Relaxed structures: Fm-3m BaO(100) on R-3m Al4C3(0001)

3 cells of BaO(100) on 5 of Al4C3(0001), with [001] along [10-10]; the film is strained by +4.6% and +0.6% in the plane and −1.3% along its normal. The learned potential PET-MAD placed the film on the substrate, for up to three pairs of terminations. DFT then relaxed up to 6 Å on each side of the interface, with the rest of the substrate held and the rest of the film rigid, and the same atoms of each slab alone.

The interface (60 Al, 21 Ba, 45 C and 21 O atoms), relaxed in r2SCAN+rVV10:
147
Lattice="0 5.7685 0 -8.3261 -2.8842 0 0 0 56" pbc="T T F"
Al -4.997 -0.966 7.103
Al -6.662 1.918 7.103
Al -3.332 1.918 7.103
Al -0.002 1.918 7.103
Al -1.667 4.802 7.103
C -6.663 -0.005 7.34
C -3.332 -0.005 7.34
C -4.997 2.879 7.34
C -1.667 2.879 7.34
C -0.002 5.763 7.34
Al -6.659 -0.004 9.282
Al -3.329 -0.004 9.282
Al -8.324 2.881 9.282
Al -4.994 2.881 9.282
Al -1.663 2.881 9.282
C -4.996 -0.965 10.289
C -6.661 1.92 10.289
C -3.33 1.919 10.289
C 0 1.919 10.289
C -1.665 4.804 10.289
Al -6.66 -1.928 11.27
Al -8.325 0.957 11.27
Al -4.994 0.957 11.27
Al -1.664 0.957 11.27
Al -3.329 3.841 11.27
C -6.661 -1.923 13.179
C -4.996 0.961 13.179
C -1.665 0.961 13.179
C -3.33 3.846 13.179
C 0 3.846 13.179
Al -4.996 -0.961 13.516
Al -6.661 1.923 13.516
Al -3.33 1.923 13.516
Al 0 1.923 13.516
Al -1.665 4.807 13.516
Al -6.661 -1.923 15.335
Al -4.996 0.961 15.335
Al -1.665 0.961 15.335
Al -3.33 3.846 15.335
Al 0 3.846 15.335
C -4.996 -0.961 15.672
C -6.661 1.923 15.672
C -3.33 1.923 15.672
C 0 1.923 15.672
C -1.665 4.807 15.672
Al -4.996 -0.961 17.584
Al -6.661 1.923 17.584
Al -3.33 1.923 17.584
Al 0 1.923 17.584
Al -1.665 4.807 17.584
C -6.661 -1.923 18.576
C -4.996 0.961 18.576
C -1.665 0.961 18.576
C -3.33 3.846 18.576
C 0 3.846 18.576
Al -6.661 0 19.566
Al -3.33 0 19.566
Al 0 0 19.566
Al -4.996 2.884 19.566
Al -1.665 2.884 19.566
C -6.661 0 21.479
C -3.33 0 21.479
C 0 0 21.479
C -4.996 2.884 21.479
C -1.665 2.884 21.479
Al -6.661 -1.923 21.816
Al -4.996 0.961 21.816
Al -1.665 0.961 21.816
Al -3.33 3.846 21.816
Al 0 3.846 21.816
Al -6.661 0 23.634
Al -3.33 0 23.634
Al 0 0 23.634
Al -4.996 2.884 23.634
Al -1.665 2.884 23.634
C -6.661 -1.923 23.972
C -4.996 0.961 23.972
C -1.665 0.961 23.972
C -3.33 3.846 23.972
C 0 3.846 23.972
Al -6.647 -1.984 25.883
Al -5.01 0.901 25.883
Al -8.276 0.987 25.888
Al -1.665 1.027 25.881
Al -3.38 3.871 25.888
C -8.303 -2.873 26.865
C -6.635 -0.002 26.882
C -3.353 0.012 26.865
C -5.021 2.882 26.882
C -1.665 2.894 26.882
Al -1.665 4.842 27.726
Al -8.208 -0.949 27.835
Al -3.448 1.936 27.834
Al -5.123 -1.022 28.013
Al -6.534 1.863 28.014
Al -1.665 2.849 29.568
C -1.665 4.767 29.633
C -8.322 -0.957 29.759
Al -3.298 -0.004 29.774
Al -0.033 -0.004 29.776
C -3.335 1.926 29.758
C -5.019 -0.894 29.952
C -6.638 1.991 29.953
Al -6.776 0.07 30.503
Al -4.88 2.954 30.503
O -7.031 0.069 32.397
O -4.623 2.953 32.396
Ba -1.661 3.19 32.547
Ba -4.327 0.273 32.658
Ba -7.324 3.158 32.659
O -1.662 -0.111 32.993
O -4.525 0.083 35.343
Ba -7.215 0.279 35.286
O -7.126 2.966 35.343
O -1.662 2.972 35.286
Ba -4.435 3.163 35.285
Ba -1.662 0.269 35.406
O -7.212 0.214 38.041
Ba -4.437 0.214 38.041
O -1.661 0.214 38.041
Ba -7.212 3.098 38.041
O -4.437 3.098 38.041
Ba -1.661 3.098 38.041
Ba -7.212 0.214 40.763
O -4.437 0.214 40.763
Ba -1.661 0.214 40.763
O -7.212 3.098 40.763
Ba -4.437 3.098 40.763
O -1.661 3.098 40.763
O -7.212 0.214 43.484
Ba -4.437 0.214 43.484
O -1.661 0.214 43.484
Ba -7.212 3.098 43.484
O -4.437 3.098 43.484
Ba -1.661 3.098 43.484
Ba -7.217 0.248 46.222
Ba -1.666 0.248 46.222
Ba -4.441 3.133 46.222
O -4.443 0.22 46.272
O -7.218 3.104 46.272
O -1.667 3.104 46.272
O -7.224 -0.05 48.775
O -1.673 -0.05 48.775
O -4.449 2.834 48.775
Ba -4.438 0.285 48.906
Ba -7.213 3.169 48.906
Ba -1.662 3.169 48.906

The strained slab of Fm-3m BaO(100) alone (21 Ba and 21 O atoms), relaxed in r2SCAN+rVV10:
42
Lattice="0 5.7685 0 -8.3261 -2.8842 0 0 0 30.24" pbc="T T F"
Ba -4.43 0.286 7.002
Ba -7.205 3.171 7.002
Ba -1.655 3.171 7.001
O -7.212 0.001 7.122
O -1.662 -0.001 7.122
O -4.437 2.886 7.122
O -4.431 0.197 9.608
O -7.205 3.081 9.608
O -1.655 3.08 9.608
Ba -7.204 0.284 9.671
Ba -1.654 0.284 9.67
Ba -4.43 3.168 9.671
O -7.204 0.235 12.398
Ba -4.429 0.235 12.398
O -1.653 0.235 12.398
Ba -7.204 3.119 12.398
O -4.429 3.119 12.398
Ba -1.653 3.119 12.398
Ba -7.204 0.235 15.12
O -4.429 0.235 15.12
Ba -1.653 0.235 15.12
O -7.204 3.119 15.12
Ba -4.429 3.119 15.12
O -1.653 3.119 15.12
O -7.204 0.235 17.841
Ba -4.429 0.235 17.841
O -1.653 0.235 17.841
Ba -7.204 3.119 17.841
O -4.429 3.119 17.841
Ba -1.653 3.119 17.841
O -4.434 0.241 20.629
Ba -7.208 0.269 20.579
Ba -1.658 0.27 20.579
O -7.21 3.125 20.629
O -1.659 3.125 20.629
Ba -4.433 3.154 20.579
O -7.216 -0.029 23.132
O -1.665 -0.029 23.132
O -4.441 2.855 23.132
Ba -4.43 0.306 23.263
Ba -7.205 3.19 23.263
Ba -1.654 3.19 23.263
